Relaxed crystal structures

Ba3SiO (R-3), relaxed in HSE06:
{"group": "R-3", "cell": {"a": 7.517, "c": 20.744}, "sites": [["Ba", "18f", 0.3128, 0.045, 0.2418], ["Si", "6c", 0, 0, 0.3677], ["O", "6c", 0, 0, 0.1604]]}

Mg3SiO (Pm-3m), relaxed in HSE06:
{"group": "Pm-3m", "cell": {"a": 4.186}, "sites": [["Mg", "3c", 0, 0.5, 0.5], ["Si", "1a", 0, 0, 0], ["O", "1b", 0.5, 0.5, 0.5]]}

Sr3SiO (R-3c), relaxed in HSE06:
{"group": "R-3c", "cell": {"a": 7.141, "c": 17.324}, "sites": [["Sr", "18e", 0.4485, 0, 0.25], ["Si", "6a", 0, 0, 0.25], ["O", "6b", 0, 0, 0]]}

Ba3SiO (R-3c), relaxed in HSE06:
{"group": "R-3c", "cell": {"a": 7.608, "c": 18.381}, "sites": [["Ba", "18e", 0.433, 0, 0.25], ["Si", "6a", 0, 0, 0.25], ["O", "6b", 0, 0, 0]]}

Ba3SiO (P63/mmc), relaxed in HSE06:
{"group": "P6_3/mmc", "cell": {"a": 7.482, "c": 6.254}, "sites": [["Ba", "6h", 0.1672, 0.3344, 0.25], ["Si", "2d", "1/3", "2/3", 0.75], ["O", "2a", 0, 0, 0]]}

Ca3SiO (C2221), relaxed in HSE06:
{"group": "C222_1", "cell": {"a": 6.656, "b": 11.519, "c": 10.967}, "sites": [["Ca", "4a", 0.5205, 0, 0], ["Ca", "8c", 0.229, 0.2501, 0.491], ["Ca", "4b", 0, 0.8304, 0.25], ["Ca", "8c", 0.2449, 0.415, 0.7416], ["Si", "4a", 0.008, 0, 0], ["Si", "4b", 0, 0.3341, 0.25], ["O", "8c", -0.009, 0.3332, 0.6186]]}

Sr3SiO (C2221), relaxed in HSE06:
{"group": "C222_1", "cell": {"a": 7.128, "b": 12.281, "c": 11.795}, "sites": [["Sr", "4a", 0.5564, 0, 0], ["Sr", "8c", 0.1944, 0.2494, 0.4766], ["Sr", "4b", 0, 0.8312, 0.25], ["Sr", "8c", 0.2422, 0.4158, 0.7267], ["Si", "4a", 0.0201, 0, 0], ["Si", "4b", 0, 0.3397, 0.25], ["O", "8c", -0.0235, 0.3323, 0.6196]]}

Ca3GeO (C2221), relaxed in HSE06:
{"group": "C222_1", "cell": {"a": 6.678, "b": 11.556, "c": 11.014}, "sites": [["Ca", "4a", 0.5233, 0, 0], ["Ca", "8c", 0.2261, 0.2502, 0.4898], ["Ca", "4b", 0, 0.8299, 0.25], ["Ca", "8c", 0.244, 0.4147, 0.7402], ["Ge", "4a", 0.0095, 0, 0], ["Ge", "4b", 0, 0.3345, 0.25], ["O", "8c", -0.0105, 0.3331, 0.6184]]}

Ca3GeO (P-62c), relaxed in r2SCAN:
{"group": "P-62c", "cell": {"a": 6.672, "c": 10.936}, "sites": [["Ca", "6g", 0.466, 0, 0], ["Ca", "6h", 0.3407, 0.2038, 0.25], ["Ge", "2a", 0, 0, 0], ["Ge", "2c", "1/3", "2/3", 0.25], ["O", "4f", "1/3", "2/3", 0.6181]]}
